Relaxed structures: Fm-3m K2Se(111) on F-43m ErAuSn(110)

5 cells of K2Se(111) on 4 of ErAuSn(110), with [1-21] along [1-10]; the film is strained by +0.1% and −1.9% in the plane and +0.9% along its normal. The learned potential PET-MAD placed the film on the substrate, for up to three pairs of terminations. DFT then relaxed up to 6 Å on each side of the interface, with the rest of the substrate held and the rest of the film rigid, and the same atoms of each slab alone.

The interface (40 Au, 40 Er, 50 K, 25 Se and 40 Sn atoms), relaxed in r2SCAN+rVV10:
195
Lattice="-9.3589 0 0 -4.6795 -13.2355 0 0 0 57.6" pbc="T T F"
Sn -11.7 -6.666 6.851
Sn -7.02 -6.666 6.851
Sn -7.02 -0.049 6.851
Sn -2.341 -0.049 6.851
Au -9.36 -11.71 7.036
Au -4.68 -11.71 7.036
Au -9.36 -5.092 7.036
Au -4.68 -5.092 7.036
Er -11.702 -9.901 7.06
Er -7.022 -9.901 7.06
Er -7.022 -3.283 7.06
Er -2.343 -3.283 7.06
Er -9.359 -13.208 9.387
Er -4.679 -13.208 9.387
Sn -9.359 -9.901 9.395
Sn -4.68 -9.901 9.395
Au -11.698 -8.248 9.42
Au -7.019 -8.248 9.42
Er -9.359 -6.59 9.387
Er -4.679 -6.59 9.387
Sn -9.359 -3.283 9.395
Sn -4.68 -3.283 9.395
Au -7.019 -1.63 9.42
Au -2.339 -1.63 9.42
Au -9.359 -11.581 11.787
Au -4.679 -11.581 11.787
Er -11.699 -9.927 11.787
Er -7.019 -9.927 11.787
Sn -7.019 -6.618 11.787
Sn -2.34 -6.618 11.787
Au -9.359 -4.963 11.787
Au -4.679 -4.963 11.787
Er -7.019 -3.309 11.787
Er -2.34 -3.309 11.787
Sn -7.019 0 11.787
Sn -2.34 0 11.787
Sn -9.359 -9.927 14.127
Sn -4.679 -9.927 14.127
Au -11.699 -8.272 14.127
Au -7.019 -8.272 14.127
Er -9.359 -6.618 14.127
Er -4.679 -6.618 14.127
Sn -9.359 -3.309 14.127
Sn -4.679 -3.309 14.127
Au -7.019 -1.654 14.127
Au -2.34 -1.654 14.127
Er -4.679 0 14.127
Er 0 0 14.127
Au -9.359 -11.581 16.466
Au -4.679 -11.581 16.466
Er -11.699 -9.927 16.466
Er -7.019 -9.927 16.466
Sn -7.019 -6.618 16.466
Sn -2.34 -6.618 16.466
Au -9.359 -4.963 16.466
Au -4.679 -4.963 16.466
Er -7.019 -3.309 16.466
Er -2.34 -3.309 16.466
Sn -7.019 0 16.466
Sn -2.34 0 16.466
Sn -9.359 -9.927 18.806
Sn -4.679 -9.927 18.806
Au -11.699 -8.272 18.806
Au -7.019 -8.272 18.806
Er -9.359 -6.618 18.806
Er -4.679 -6.618 18.806
Sn -9.359 -3.309 18.806
Sn -4.679 -3.309 18.806
Au -7.019 -1.654 18.806
Au -2.34 -1.654 18.806
Er -4.679 0 18.806
Er 0 0 18.806
Au -9.359 -11.581 21.146
Au -4.679 -11.581 21.146
Er -11.699 -9.927 21.146
Er -7.019 -9.927 21.146
Sn -7.019 -6.618 21.146
Sn -2.34 -6.618 21.146
Au -9.359 -4.963 21.146
Au -4.679 -4.963 21.146
Er -7.019 -3.309 21.146
Er -2.34 -3.309 21.146
Sn -7.019 0 21.146
Sn -2.34 0 21.146
Sn -9.359 -9.927 23.485
Sn -4.679 -9.927 23.485
Au -11.699 -8.272 23.485
Au -7.019 -8.272 23.485
Er -9.359 -6.618 23.485
Er -4.679 -6.618 23.485
Sn -9.359 -3.309 23.485
Sn -4.679 -3.309 23.485
Au -7.019 -1.654 23.485
Au -2.34 -1.654 23.485
Er -4.679 0 23.485
Er 0 0 23.485
Sn -11.706 -13.18 25.836
Er -11.716 -9.963 25.798
Er -6.999 -9.935 25.833
Sn -7.076 -6.56 25.814
Sn -11.648 -6.526 25.773
Au -9.363 -4.964 25.841
Au -4.67 -4.93 25.752
Er -7.025 -3.317 25.8
Sn -7.036 -13.185 25.895
Au -9.359 -11.621 25.855
Au -4.689 -11.641 25.853
Er -2.332 -3.256 25.884
Au -11.688 -8.227 27.932
Er -4.657 -6.601 27.961
Au -7.03 -1.644 27.986
Sn -9.334 -9.77 28.072
Au -7.023 -8.199 28.055
Au -2.487 -1.637 28.121
Sn -4.661 -9.902 28.162
Sn -9.34 -3.317 28.184
Sn -4.776 -3.373 28.268
Er -0.054 -0.079 28.403
Er -9.512 -13.051 28.474
Er -9.416 -6.543 28.493
K -6.892 -11.069 30.457
K -2.353 -3.903 30.646
K -11.679 -9.501 30.801
K -6.541 -6.482 31.029
K -6.9 -1.8 31.023
Se -0.686 -0.755 31.135
Se -9.916 -12.272 31.259
Se -9.847 -6.625 31.383
Se -5.22 -9.095 32.325
Se -5.176 -3.975 32.418
K -13.09 -11.837 32.837
K -3.53 -1.269 32.785
K -8.36 -9.23 32.869
K -8.386 -4.06 32.908
K -3.498 -6.569 33.056
K -9.918 -11.94 35.085
K -9.904 -6.604 35.186
K -0.568 -1.248 35.171
K -5.242 -9.208 35.391
K -5.229 -3.934 35.45
Se -13.021 -11.878 36.297
Se -8.341 -9.231 36.297
Se -3.662 -6.584 36.297
Se -8.341 -3.937 36.297
Se -3.662 -1.289 36.297
K -6.769 -11.88 37.424
K -11.449 -9.233 37.424
K -6.769 -6.586 37.424
K -2.09 -3.939 37.424
K -6.769 -1.292 37.424
K -13.03 -11.88 39.622
K -8.35 -9.233 39.622
K -3.671 -6.586 39.622
K -8.35 -3.938 39.622
K -3.671 -1.291 39.622
Se -6.781 -11.878 40.746
Se -11.461 -9.231 40.746
Se -6.781 -6.584 40.746
Se -2.102 -3.937 40.746
Se -6.781 -1.289 40.746
K -9.889 -11.88 41.873
K -5.21 -9.233 41.873
K -9.889 -6.586 41.873
K -5.21 -3.939 41.873
K -0.53 -1.292 41.873
K -6.79 -11.88 44.071
K -11.47 -9.233 44.071
K -6.791 -6.586 44.071
K -2.111 -3.938 44.071
K -6.791 -1.291 44.071
Se -9.901 -11.878 45.195
Se -5.221 -9.231 45.195
Se -9.901 -6.584 45.195
Se -5.221 -3.937 45.195
Se -0.542 -1.289 45.195
K -13.009 -11.88 46.322
K -8.329 -9.233 46.322
K -3.65 -6.586 46.322
K -8.329 -3.939 46.322
K -3.65 -1.292 46.322
K -9.91 -11.872 48.499
K -5.23 -9.225 48.499
K -9.91 -6.578 48.499
K -5.23 -3.931 48.499
K -0.551 -1.284 48.499
Se -13.024 -11.874 49.652
Se -8.345 -9.227 49.652
Se -3.666 -6.58 49.652
Se -8.345 -3.933 49.652
Se -3.666 -1.286 49.652
K -6.78 -11.876 50.759
K -11.459 -9.228 50.759
K -6.78 -6.581 50.759
K -2.1 -3.934 50.759
K -6.78 -1.287 50.759

The strained slab of Fm-3m K2Se(111) alone (50 K and 25 Se atoms), relaxed in r2SCAN+rVV10:
75
Lattice="-9.3589 0 0 -4.6795 -13.2355 0 0 0 33.6" pbc="T T F"
K -6.792 -11.858 6.792
K -11.471 -9.209 6.802
K -6.793 -6.56 6.793
K -2.111 -3.909 6.79
K -6.792 -1.265 6.789
Se -9.904 -11.857 7.916
Se -5.225 -9.21 7.914
Se -9.902 -6.56 7.92
Se -5.224 -3.912 7.912
Se -0.544 -1.265 7.912
K -13.013 -11.86 9.061
K -8.333 -9.21 9.061
K -3.654 -6.561 9.061
K -8.333 -3.911 9.062
K -3.652 -1.269 9.063
K -9.919 -11.854 11.242
K -5.237 -9.207 11.244
K -9.92 -6.56 11.245
K -5.24 -3.912 11.239
K -0.562 -1.265 11.246
Se -13.025 -11.853 12.348
Se -8.346 -9.206 12.348
Se -3.667 -6.559 12.348
Se -8.346 -3.912 12.348
Se -3.667 -1.264 12.348
K -6.774 -11.855 13.475
K -11.454 -9.208 13.475
K -6.774 -6.561 13.475
K -2.095 -3.914 13.475
K -6.774 -1.267 13.475
K -13.035 -11.855 15.673
K -8.355 -9.208 15.673
K -3.676 -6.561 15.673
K -8.355 -3.914 15.673
K -3.676 -1.266 15.673
Se -6.786 -11.853 16.798
Se -11.466 -9.206 16.798
Se -6.786 -6.559 16.798
Se -2.107 -3.912 16.798
Se -6.786 -1.264 16.798
K -9.894 -11.855 17.925
K -5.214 -9.208 17.925
K -9.894 -6.561 17.925
K -5.214 -3.914 17.925
K -0.535 -1.267 17.925
K -6.795 -11.855 20.122
K -11.475 -9.208 20.122
K -6.795 -6.561 20.122
K -2.116 -3.914 20.122
K -6.795 -1.266 20.122
Se -9.906 -11.853 21.247
Se -5.226 -9.206 21.247
Se -9.906 -6.559 21.247
Se -5.226 -3.912 21.247
Se -0.547 -1.264 21.247
K -13.014 -11.855 22.374
K -8.334 -9.208 22.374
K -3.655 -6.561 22.374
K -8.334 -3.914 22.374
K -3.655 -1.267 22.374
K -9.914 -11.847 24.551
K -5.235 -9.2 24.551
K -9.915 -6.553 24.551
K -5.235 -3.906 24.551
K -0.556 -1.259 24.551
Se -13.029 -11.849 25.703
Se -8.35 -9.202 25.703
Se -3.67 -6.555 25.703
Se -8.35 -3.908 25.703
Se -3.67 -1.261 25.703
K -6.785 -11.851 26.811
K -11.464 -9.203 26.811
K -6.785 -6.556 26.811
K -2.105 -3.909 26.811
K -6.785 -1.262 26.811
